Relaxed point defects in Ba3Ho2O5Cl2 (I4/mmm)

Each is one defect in a periodic cell, named by the atoms that it adds and removes. Nearby atoms may have rearranged, and its site needn't be the most stable one. Unless it was free, the lattice is the bulk crystal's, which may come from another functional.

Ho in place of one Cl atom (Ba15Cl9Ho11O25, charge +3, atomic moments summing to 0.5 μB), relaxed in r2SCAN:
60
Lattice="8.8052 -4.4026 0 -4.4026 -8.8052 0 -2.2013 -2.2013 -12.4336" pbc="T T T"
O -6.311 -11.063 -12.429
O -2.573 -11.063 -12.4
Ba -4.306 -8.798 -12.358
O -2.075 -6.504 -12.383
Ba -0.068 -4.391 -12.425
Ba 4.512 -8.844 -12.343
Ba -0.044 -8.824 -12.244
Ho 2.24 -6.663 -10.465
Ho 2.241 -10.942 -10.426
Ho 6.656 -6.587 -10.364
Ho -2.279 -11.027 -10.315
O -0.019 -11.013 -10.341
Ho -2.124 -6.603 -10.284
O 2.201 -13.165 -10.228
O 4.442 -10.974 -10.184
O -2.205 -8.815 -10.146
O 4.442 -6.639 -10.063
O 2.198 -4.454 -10.143
O 0.076 -6.667 -10.008
O -2.137 -4.384 -10.013
O 2.218 -8.801 -9.928
O -4.439 -10.977 -9.767
Ba 0.01 -13.116 -8.667
Ba 4.439 -8.897 -8.534
Ba 0.028 -8.832 -8.382
Ba -4.362 -8.744 -8.4
Ba 0.055 -4.448 -8.407
Cl -2.155 -11.019 -7.382
Cl 2.203 -11.042 -7.444
Cl -2.14 -6.632 -7.352
Cl 2.354 -6.59 -7.182
Ho 4.379 -6.582 -5.531
Cl 4.497 -4.053 -5.375
Cl 4.379 -9.143 -5.295
Cl -0.003 -8.9 -5.096
Cl -4.352 -8.699 -5.127
Cl 0.021 -4.425 -5.142
Ba 2.229 -2.21 -4.069
Ba 2.21 -11.004 -3.964
Ba -2.176 -6.608 -4.034
Ba 7.091 -6.556 -3.94
Ba 1.748 -6.682 -3.844
O 4.422 -6.604 -3.447
O -2.198 -8.806 -2.573
O 2.221 -4.537 -2.468
O 6.657 -4.471 -2.407
O -2.163 -4.226 -2.391
O 0.008 -11.107 -2.298
O 4.414 -10.895 -2.271
O 0.167 -2.179 -2.304
O 2.174 -8.761 -2.249
Ho 4.45 -8.719 -2.189
O -0.147 -6.617 -2.205
Ho 4.42 -4.475 -2.183
Ho -4.317 -8.735 -2.065
Ho -0.098 -8.884 -2.028
Ho 0.04 -4.39 -2.012
Ba 2.308 -10.793 -0.051
O 4.446 -8.429 -0.111
O 4.394 -4.888 -0.122

Ho in place of one Cl atom (Ba15Cl9Ho11O25, charge +1, atomic moments summing to 0.7 μB), loosely relaxed in r2SCAN:
60
Lattice="8.8052 -4.4026 0 -4.4026 -8.8052 0 -2.2013 -2.2013 -12.4336" pbc="T T T"
O -6.31 -11.062 -12.405
O -2.553 -11.022 -12.413
Ba -4.345 -8.826 -12.358
O -2.057 -6.584 -12.388
Ba -0.089 -4.372 -12.402
Ba -0.068 -8.843 -12.309
Ba 4.521 -8.759 -12.336
Ho 2.198 -6.654 -10.467
Ho 2.243 -10.917 -10.447
O 2.187 -13.147 -10.339
Ho -2.259 -11.033 -10.325
O -0.005 -10.991 -10.347
Ho -2.153 -6.625 -10.289
O 4.406 -6.638 -10.258
Ho 6.632 -6.584 -10.305
O 4.43 -10.998 -10.16
O -2.194 -8.827 -10.116
O 2.173 -4.45 -10.144
O -2.155 -4.4 -10.082
O 0.042 -6.651 -9.959
O 2.207 -8.785 -9.907
O -4.42 -10.98 -9.846
Ba 0.007 -13.136 -8.636
Ba 4.441 -8.873 -8.498
Ba -4.419 -8.793 -8.365
Ba 0.025 -8.819 -8.387
Ba 0.001 -4.409 -8.371
Cl 2.169 -11.057 -7.462
Cl -2.188 -10.99 -7.388
Cl -2.172 -6.643 -7.346
Cl 2.423 -6.575 -7.238
Ho 4.639 -6.591 -5.565
Cl 4.316 -3.988 -5.313
Cl 4.203 -9.204 -5.228
Cl -0.007 -8.882 -5.1
Cl -4.313 -8.664 -5.08
Cl 0.095 -4.451 -5.123
Ba 2.162 -11.066 -3.964
Ba -2.176 -6.554 -4.034
Ba 7.122 -6.573 -3.978
Ba 2.216 -2.185 -4.033
Ba 1.878 -6.689 -3.944
O 4.491 -6.598 -3.363
O -2.186 -8.768 -2.55
O 2.222 -4.549 -2.476
O -2.144 -4.31 -2.402
O -0.016 -11.101 -2.303
O -0.084 -6.629 -2.266
O 6.662 -4.445 -2.299
O 4.41 -10.903 -2.194
O 2.19 -8.772 -2.237
Ho 4.465 -8.7 -2.208
Ho 4.407 -4.5 -2.198
O 0.199 -2.188 -2.24
Ho -0.068 -8.865 -2.044
Ho -4.31 -8.739 -2.048
Ho 0.054 -4.419 -2.026
O 4.476 -8.352 -0.125
O 4.311 -4.885 -0.123
Ba 2.37 -10.888 -0.039

Ho in place of one Ba atom (Ba14Cl10Ho11O25, charge +1), loosely relaxed in r2SCAN:
60
Lattice="8.8052 -4.4026 0 -4.4026 -8.8052 0 -2.2013 -2.2013 -12.4336" pbc="T T T"
O -2.203 -10.999 -12.403
O 2.277 -10.768 -12.431
O -2.437 -6.529 -12.432
O -2.295 -2.418 -12.423
Ba -0.137 -13.212 -12.304
Ba -0.011 -8.967 -12.337
Ba -4.25 -8.819 -12.316
Ba 0.009 -4.252 -12.31
Ba 4.404 -8.807 -12.198
Ho -2.196 -11.008 -10.277
Ho 2.226 -11.002 -10.316
Ho -2.204 -6.583 -10.317
Ho 2.202 -6.627 -10.318
Ho 6.581 -6.606 -10.304
O 2.198 -13.208 -10.092
O -4.411 -11.035 -10.124
O 0.01 -10.983 -10.12
O -2.232 -8.798 -10.126
O 0 -6.597 -10.097
O 2.226 -4.411 -10.137
O 4.406 -11.005 -9.964
O 2.211 -8.806 -9.967
O 4.401 -6.604 -9.957
O -2.206 -4.4 -9.967
Ba -4.421 -8.793 -8.363
Ba 0.019 -8.794 -8.389
Ba -0.029 -4.403 -8.359
Ba 4.418 -4.43 -8.357
Ba 4.411 -8.797 -8.299
Cl -2.194 -11.006 -7.36
Cl 2.167 -11.021 -7.325
Cl -2.172 -6.644 -7.325
Cl 2.16 -6.574 -7.326
Cl 6.633 -6.578 -7.203
Cl -4.39 -8.83 -5.077
Cl 4.408 -8.777 -5.054
Cl -0.034 -4.378 -5.073
Cl 4.418 -4.404 -5.077
Cl 0 -8.812 -5.025
Ba 2.232 -11.042 -4.051
Ba 2.226 -6.574 -4.05
Ba -2.227 -6.579 -4.046
Ba 2.174 -2.232 -4.043
Ho 6.608 -6.606 -3.575
O 4.623 -6.593 -2.61
O 6.617 -4.612 -2.625
O -2.211 -4.192 -2.614
O -0.216 -2.212 -2.603
O 0.178 -11.031 -2.301
O 4.403 -11.008 -2.324
O -2.224 -8.987 -2.289
O 2.223 -8.615 -2.286
O -0.177 -6.585 -2.291
O 2.203 -4.409 -2.322
Ho -4.41 -8.823 -2.093
Ho 0.001 -8.813 -2.086
Ho 4.411 -8.789 -2.096
Ho -0.019 -4.398 -2.095
Ho 4.425 -4.41 -2.098
O 4.65 -4.479 0
